Relaxed point defects in Bi4GeS7 (P-3m1)

Each is one defect in a periodic cell, named by the atoms that it adds and removes. Nearby atoms may have rearranged, and its site needn't be the most stable one. Unless it was free, the lattice is the bulk crystal's, which may come from another functional.

Ta in place of one Bi atom (Bi27Ge7S49Ta, charge +2), relaxed in r2SCAN+rVV10:
84
Lattice="7.9678 6.9003 0 9.9598 -3.4502 0 1.992 3.4502 -21.8747" pbc="T T T"
Ge 13.908 3.377 -21.864
Ge 10.043 3.45 -21.85
Ge 11.903 0.03 -21.833
Ge 7.962 6.894 -21.812
S 9.945 8.039 -20.377
S 7.961 4.631 -20.349
S 15.968 4.59 -20.344
S 13.925 8.039 -20.263
S 10.23 1.279 -20.208
S 11.957 4.291 -20.202
S 3.728 4.743 -20.205
Ta 11.974 2.277 -18.617
Bi 4.026 2.312 -18.476
Bi 7.978 2.265 -18.498
Bi 5.995 5.71 -18.503
Bi 9.99 5.751 -18.478
Bi 13.922 5.751 -18.492
Bi 17.9 5.765 -18.496
S 10.21 3.293 -17.254
S 11.931 0.299 -17.226
S 13.692 3.27 -17.239
S 7.98 6.884 -17.062
S 6.039 3.423 -17.038
S 11.962 6.94 -17.036
S 15.908 6.865 -17.048
S 5.973 1.163 -14.273
S 9.953 1.165 -14.288
S 13.942 1.161 -14.295
S 7.978 4.607 -14.289
S 11.947 4.614 -14.295
S 15.917 4.601 -14.296
S 9.953 8.081 -14.291
Bi 3.977 2.308 -12.816
Bi 7.965 2.302 -12.813
Bi 11.949 2.304 -12.828
Bi 5.973 5.75 -12.823
Bi 13.936 5.748 -12.817
Bi 9.957 5.759 -12.822
Bi 17.914 5.754 -12.823
S 11.944 0.001 -10.95
S 7.964 -0.002 -10.943
S 5.974 3.45 -10.943
S 13.94 3.448 -10.946
S 9.961 3.451 -10.948
S 7.964 6.9 -10.947
S 11.949 6.899 -10.942
Bi 1.99 1.148 -9.077
Bi 5.975 1.146 -9.075
Bi 9.959 1.142 -9.075
Bi 13.942 1.145 -9.074
Bi 7.966 4.596 -9.076
Bi 11.951 4.595 -9.073
Bi 15.933 4.596 -9.076
S 9.954 -1.165 -7.605
S 3.982 2.287 -7.608
S 7.968 2.288 -7.609
S 11.948 2.286 -7.603
S 5.973 5.735 -7.608
S 9.957 5.74 -7.606
S 13.943 5.736 -7.604
S 3.998 0.028 -4.831
S 7.974 0.043 -4.837
S 11.96 0.006 -4.836
S 5.985 3.457 -4.836
S 9.948 3.488 -4.839
S 13.949 3.459 -4.84
S 7.947 6.917 -4.834
Bi 13.951 1.145 -3.397
Bi 2.003 1.175 -3.414
Bi 5.98 1.173 -3.389
Bi 9.939 1.163 -3.411
Bi 7.959 4.605 -3.398
Bi 11.954 4.605 -3.414
Bi 15.939 4.594 -3.418
S 9.965 -1.117 -1.452
S 5.941 -1.122 -1.401
S 3.949 2.272 -1.444
S 8.027 2.305 -1.433
S 12.018 2.316 -1.426
S 15.909 2.367 -1.434
S 9.969 5.708 -1.41
Ge 4.147 -0.037 -0.065
Ge 13.849 3.302 -0.07
Ge 9.883 3.599 -0.054

Ta in place of one Bi atom (Bi27Ge7S49Ta), loosely relaxed in r2SCAN+rVV10:
84
Lattice="7.9678 6.9003 0 9.9598 -3.4502 0 1.992 3.4502 -21.8747" pbc="T T T"
Ge 11.928 0.093 -21.851
Ge 11.946 7.093 -21.858
Ge 13.88 3.419 -21.808
Ge 9.987 3.502 -21.824
Ge 8.007 6.844 -21.838
S 9.998 8.02 -20.39
S 8.047 4.639 -20.349
S 15.947 4.642 -20.326
S 13.85 7.995 -20.279
S 10.263 1.267 -20.238
S 11.957 4.301 -20.239
S 3.681 4.707 -20.235
Ta 12.01 2.293 -18.611
Bi 17.917 5.783 -18.55
Bi 4.007 2.304 -18.501
Bi 8.025 2.276 -18.531
Bi 5.969 5.706 -18.526
Bi 13.911 5.748 -18.531
Bi 9.989 5.781 -18.527
S 10.205 3.313 -17.311
S 11.932 0.314 -17.237
S 13.701 3.284 -17.228
S 6.062 3.441 -17.096
S 7.968 6.874 -17.127
S 15.934 6.872 -17.1
S 11.973 6.966 -17.046
S 13.953 1.145 -14.318
S 5.986 1.15 -14.303
S 9.959 1.153 -14.318
S 7.988 4.591 -14.318
S 11.953 4.602 -14.321
S 15.924 4.586 -14.321
S 9.955 8.069 -14.32
Bi 3.987 2.294 -12.856
Bi 7.976 2.289 -12.852
Bi 11.955 2.29 -12.87
Bi 5.983 5.735 -12.864
Bi 9.964 5.744 -12.864
Bi 13.944 5.735 -12.857
Bi 17.925 5.742 -12.866
S 7.968 -0.015 -10.97
S 11.95 -0.014 -10.982
S 5.976 3.436 -10.972
S 9.974 3.442 -10.979
S 13.95 3.43 -10.978
S 7.974 6.887 -10.98
S 11.959 6.887 -10.973
Bi 1.999 1.131 -9.095
Bi 5.982 1.131 -9.09
Bi 9.966 1.133 -9.094
Bi 13.95 1.13 -9.09
Bi 7.975 4.581 -9.097
Bi 11.958 4.584 -9.092
Bi 15.942 4.58 -9.097
S 9.965 -1.178 -7.641
S 3.987 2.273 -7.63
S 7.976 2.275 -7.638
S 11.955 2.277 -7.633
S 5.983 5.718 -7.64
S 9.961 5.725 -7.637
S 13.953 5.721 -7.634
S 3.982 -0.003 -4.775
S 7.993 0.014 -4.788
S 11.916 0.026 -4.772
S 6.021 3.467 -4.778
S 9.92 3.508 -4.762
S 13.983 3.45 -4.766
S 7.915 6.93 -4.764
Bi 1.994 1.187 -3.363
Bi 11.964 4.614 -3.357
Bi 5.994 1.168 -3.331
Bi 9.935 1.167 -3.347
Bi 13.974 1.156 -3.343
Bi 7.956 4.623 -3.306
Bi 15.951 4.613 -3.316
S 5.905 -1.079 -1.4
S 10.008 -1.105 -1.428
S 3.995 2.23 -1.434
S 7.931 2.317 -1.425
S 12.044 2.252 -1.402
S 15.847 2.346 -1.421
S 10.056 5.727 -1.386
Ge 4.122 -0.023 -0.106
Ge 13.858 3.221 -0.018

Ta in place of one Bi atom (Bi27Ge7S49Ta, charge +1, atomic moments summing to 0.6 μB), loosely relaxed in r2SCAN+rVV10:
84
Lattice="7.9678 6.9003 0 9.9598 -3.4502 0 1.992 3.4502 -21.8747" pbc="T T T"
Ge 13.91 3.373 -21.851
Ge 11.925 0.049 -21.837
Ge 10.046 3.481 -21.825
Ge 7.967 6.881 -21.824
S 7.991 4.629 -20.357
S 9.972 8.037 -20.389
S 15.985 4.611 -20.339
S 13.897 8.037 -20.276
S 10.247 1.269 -20.215
S 11.94 4.303 -20.221
S 3.711 4.721 -20.217
Ta 11.988 2.291 -18.6
Bi 4.018 2.315 -18.477
Bi 8.004 2.276 -18.491
Bi 5.984 5.706 -18.493
Bi 9.989 5.757 -18.485
Bi 13.918 5.752 -18.518
Bi 17.92 5.779 -18.501
S 10.191 3.308 -17.274
S 11.937 0.296 -17.215
S 13.707 3.299 -17.227
S 7.968 6.878 -17.077
S 15.914 6.865 -17.068
S 6.05 3.436 -17.042
S 11.971 6.938 -17.041
S 5.974 1.164 -14.274
S 9.95 1.167 -14.292
S 13.944 1.161 -14.294
S 7.98 4.608 -14.29
S 11.945 4.616 -14.294
S 15.916 4.601 -14.296
S 9.952 8.082 -14.295
Bi 3.975 2.31 -12.828
Bi 7.968 2.306 -12.823
Bi 11.947 2.305 -12.842
Bi 13.935 5.748 -12.829
Bi 5.972 5.751 -12.837
Bi 9.956 5.76 -12.836
Bi 17.917 5.759 -12.84
S 11.941 0.001 -10.957
S 13.941 3.446 -10.954
S 9.965 3.458 -10.955
S 7.965 6.903 -10.957
S 7.964 -0.001 -10.948
S 5.971 3.452 -10.948
S 11.95 6.902 -10.948
Bi 1.99 1.148 -9.079
Bi 5.975 1.148 -9.075
Bi 9.958 1.149 -9.079
Bi 13.941 1.147 -9.074
Bi 7.968 4.598 -9.08
Bi 11.952 4.597 -9.075
Bi 15.934 4.595 -9.08
S 9.955 -1.16 -7.621
S 3.98 2.288 -7.616
S 7.969 2.291 -7.622
S 11.948 2.29 -7.613
S 5.974 5.733 -7.62
S 9.958 5.743 -7.617
S 13.945 5.738 -7.616
S 4 0.026 -4.805
S 7.985 0.032 -4.82
S 11.943 0.012 -4.817
S 6.007 3.453 -4.818
S 9.935 3.495 -4.817
S 13.975 3.464 -4.812
S 7.935 6.924 -4.81
Bi 13.964 1.15 -3.378
Bi 2.003 1.185 -3.395
Bi 5.993 1.173 -3.365
Bi 9.943 1.164 -3.388
Bi 7.962 4.607 -3.369
Bi 11.961 4.61 -3.39
Bi 15.949 4.598 -3.382
S 5.92 -1.11 -1.411
S 9.994 -1.102 -1.443
S 3.963 2.265 -1.448
S 8.005 2.318 -1.435
S 12.044 2.293 -1.432
S 15.875 2.357 -1.44
S 10.002 5.704 -1.415
Ge 4.162 -0.057 -0.069
Ge 13.855 3.264 -0.063
Ge 9.896 3.623 -0.042

Ta in place of one Bi atom (Bi27Ge7S49Ta, charge +2), relaxed in HSE06:
84
Lattice="7.9678 6.9003 0 9.9598 -3.4502 0 1.992 3.4502 -21.8747" pbc="T T T"
Ge 19.743 6.813 -21.656
Ge 7.806 6.857 -21.652
S 9.911 8.123 -20.38
S 16.075 4.547 -20.309
S 7.91 4.776 -20.297
S 10.281 1.156 -20.18
S 11.939 4.264 -20.24
S 13.788 8.042 -20.231
S 3.725 4.726 -20.145
Ta 12.013 2.192 -18.609
Bi 7.961 2.258 -18.562
Bi 4.039 2.276 -18.486
Bi 6.005 5.704 -18.479
Bi 9.939 5.705 -18.486
Bi 13.884 5.753 -18.496
Bi 17.915 5.765 -18.466
S 10.133 3.279 -17.347
S 13.619 3.302 -17.26
S 11.912 0.332 -17.191
S 6.097 3.38 -17.092
S 8.001 6.835 -17.063
S 11.991 6.897 -17.073
S 15.874 6.909 -17.116
S 5.975 1.169 -14.222
S 9.949 1.17 -14.239
S 13.95 1.166 -14.247
S 7.975 4.608 -14.232
S 11.945 4.62 -14.243
S 15.921 4.612 -14.25
S 9.959 8.083 -14.245
Bi 3.979 2.311 -12.804
Bi 7.968 2.306 -12.797
Bi 11.948 2.308 -12.816
Bi 5.974 5.759 -12.811
Bi 9.957 5.761 -12.805
Bi 13.935 5.755 -12.806
Bi 17.921 5.762 -12.809
S 7.969 -0.003 -10.952
S 11.945 0.009 -10.959
S 9.967 3.455 -10.96
S 13.941 3.452 -10.953
S 7.965 6.909 -10.953
S 11.951 6.904 -10.951
S 5.974 3.458 -10.945
Bi 5.977 1.149 -9.111
Bi 1.991 1.154 -9.112
Bi 9.959 1.152 -9.108
Bi 13.946 1.15 -9.107
Bi 7.97 4.605 -9.116
Bi 11.949 4.604 -9.106
Bi 15.936 4.602 -9.111
S 9.958 -1.156 -7.666
S 3.991 2.289 -7.677
S 7.966 2.295 -7.679
S 11.948 2.294 -7.663
S 5.978 5.733 -7.679
S 13.943 5.735 -7.668
S 9.962 5.753 -7.673
S 12.054 -0.026 -4.817
S 4.042 0.051 -4.77
S 7.938 0.064 -4.8
S 14.012 3.412 -4.793
S 6.008 3.451 -4.754
S 9.854 3.565 -4.818
S 7.925 6.901 -4.768
Bi 13.964 1.125 -3.372
Bi 2.05 1.214 -3.4
Bi 9.913 1.183 -3.433
Bi 7.973 4.628 -3.383
Bi 11.958 4.615 -3.414
Bi 15.924 4.568 -3.384
Bi 6.013 1.161 -3.331
S 10.022 -0.963 -1.483
S 8.191 2.199 -1.467
S 5.816 -1.184 -1.446
S 3.88 2.211 -1.433
S 12.027 2.338 -1.405
S 15.816 2.505 -1.387
S 10.113 5.631 -1.444
Ge 4.037 -0.113 -0.16
Ge 8.254 0.137 -0.073
Ge 13.878 3.357 -0.135
Ge 10.016 3.586 -0.083
Ge 11.855 -0.081 -0.017

Ta in place of one Bi atom (Bi27Ge7S49Ta, charge +1, atomic moments summing to 0.7 μB), relaxed in HSE06:
84
Lattice="7.9678 6.9003 0 9.9598 -3.4502 0 1.992 3.4502 -21.8747" pbc="T T T"
Ge 9.913 3.659 -21.821
Ge 11.989 7.193 -21.768
Ge 11.952 0.047 -21.645
S 8.181 4.641 -20.372
S 10.049 8.132 -20.387
S 16.011 4.703 -20.303
S 13.736 7.98 -20.268
S 10.263 1.192 -20.199
S 11.954 4.309 -20.221
S 3.634 4.614 -20.207
Ta 11.971 2.213 -18.625
Bi 8.002 2.298 -18.532
Bi 5.983 5.725 -18.533
Bi 9.979 5.74 -18.469
Bi 13.885 5.731 -18.508
Bi 17.89 5.833 -18.493
Bi 3.998 2.304 -18.438
S 13.771 3.235 -17.313
S 10.129 3.301 -17.32
S 11.923 0.328 -17.169
S 6.104 3.464 -17.103
S 7.905 6.837 -17.131
S 15.921 6.926 -17.098
S 11.987 6.911 -17.026
S 5.975 1.169 -14.233
S 9.946 1.166 -14.235
S 13.951 1.16 -14.245
S 7.975 4.605 -14.238
S 11.946 4.61 -14.243
S 15.918 4.603 -14.247
S 9.947 8.074 -14.245
Bi 3.978 2.308 -12.807
Bi 7.962 2.302 -12.797
Bi 11.947 2.3 -12.815
Bi 5.973 5.748 -12.815
Bi 9.953 5.755 -12.812
Bi 13.936 5.752 -12.813
Bi 17.917 5.755 -12.813
S 11.945 -0.001 -10.961
S 13.937 3.448 -10.961
S 5.962 3.45 -10.955
S 9.966 3.452 -10.961
S 7.969 6.899 -10.956
S 11.95 6.902 -10.953
S 7.962 0 -10.949
Bi 1.985 1.147 -9.11
Bi 9.956 1.145 -9.103
Bi 13.944 1.146 -9.103
Bi 5.975 1.15 -9.105
Bi 7.964 4.595 -9.11
Bi 11.949 4.597 -9.103
Bi 15.932 4.597 -9.112
S 9.953 -1.167 -7.68
S 3.981 2.29 -7.668
S 7.97 2.283 -7.675
S 11.95 2.29 -7.667
S 5.977 5.736 -7.68
S 9.947 5.742 -7.68
S 13.944 5.738 -7.677
S 8.02 -0.06 -4.756
S 3.962 -0.021 -4.797
S 11.894 0.005 -4.816
S 6.073 3.523 -4.788
S 9.928 3.525 -4.773
S 14.045 3.499 -4.742
S 7.922 6.928 -4.721
Bi 5.99 1.142 -3.365
Bi 9.963 1.115 -3.372
Bi 1.988 1.218 -3.376
Bi 14 1.165 -3.387
Bi 7.982 4.605 -3.371
Bi 11.947 4.658 -3.383
Bi 15.939 4.596 -3.295
S 5.885 -1.001 -1.483
S 10.128 -1.014 -1.495
S 4.047 2.236 -1.479
S 15.771 2.201 -1.464
S 7.843 2.252 -1.457
S 12.061 2.186 -1.401
S 10.163 5.776 -1.394
Ge 4.081 -0.004 -0.209
Ge 5.993 3.365 -0.06
Ge 11.792 0.034 -0.043
Ge 13.912 3.099 -0.047

Ta in place of one Bi atom (Bi27Ge7S49Ta), relaxed in HSE06:
84
Lattice="7.9678 6.9003 0 9.9598 -3.4502 0 1.992 3.4502 -21.8747" pbc="T T T"
Ge 11.939 0.154 -21.811
Ge 13.786 3.412 -21.8
Ge 9.953 3.552 -21.778
Ge 11.982 7.168 -21.784
S 8.178 4.626 -20.366
S 10.024 8.027 -20.394
S 10.258 1.251 -20.271
S 3.611 4.657 -20.271
S 15.925 4.709 -20.284
S 13.76 7.956 -20.27
S 11.967 4.29 -20.249
Bi 8.023 2.296 -18.554
Ta 11.991 2.271 -18.64
Bi 5.956 5.731 -18.554
Bi 17.904 5.81 -18.593
Bi 4.004 2.301 -18.475
Bi 10.002 5.807 -18.525
Bi 13.91 5.768 -18.542
S 10.185 3.305 -17.376
S 11.908 0.334 -17.257
S 13.683 3.248 -17.298
S 6.078 3.465 -17.15
S 7.942 6.866 -17.205
S 15.945 6.899 -17.146
S 11.976 6.995 -17.039
S 13.952 1.152 -14.256
S 7.981 4.602 -14.253
S 11.953 4.61 -14.259
S 15.926 4.6 -14.256
S 9.952 8.07 -14.252
S 5.986 1.161 -14.245
S 9.951 1.161 -14.25
Bi 3.988 2.297 -12.821
Bi 7.968 2.296 -12.815
Bi 11.951 2.297 -12.835
Bi 5.978 5.741 -12.832
Bi 9.961 5.747 -12.827
Bi 13.941 5.746 -12.824
Bi 17.927 5.747 -12.828
S 7.966 -0.007 -10.961
S 11.951 -0.007 -10.975
S 5.969 3.442 -10.964
S 9.975 3.446 -10.972
S 13.945 3.438 -10.973
S 7.974 6.892 -10.97
S 11.959 6.893 -10.966
Bi 1.996 1.136 -9.115
Bi 5.98 1.138 -9.108
Bi 9.963 1.14 -9.111
Bi 13.954 1.135 -9.109
Bi 7.973 4.588 -9.117
Bi 11.955 4.59 -9.111
Bi 15.941 4.587 -9.119
S 9.963 -1.176 -7.694
S 3.985 2.277 -7.675
S 7.977 2.277 -7.685
S 11.956 2.28 -7.682
S 5.984 5.724 -7.69
S 9.956 5.728 -7.687
S 13.952 5.724 -7.685
S 8.024 -0.052 -4.756
S 3.951 -0.045 -4.755
S 11.874 0.002 -4.763
S 6.067 3.503 -4.746
S 9.929 3.493 -4.702
S 14.023 3.467 -4.712
S 7.915 6.915 -4.715
Bi 1.999 1.183 -3.354
Bi 5.995 1.144 -3.343
Bi 9.955 1.124 -3.349
Bi 13.996 1.163 -3.337
Bi 7.965 4.605 -3.287
Bi 11.962 4.624 -3.306
Bi 15.953 4.592 -3.288
S 4.054 2.182 -1.479
S 15.776 2.245 -1.459
S 7.831 2.283 -1.452
S 10.091 -1.105 -1.418
S 5.904 -1.027 -1.448
S 12.062 2.184 -1.425
S 10.14 5.759 -1.367
Ge 4.128 0.035 -0.182
Ge 13.87 3.118 -0.046
Ge 6.08 3.327 -0.015
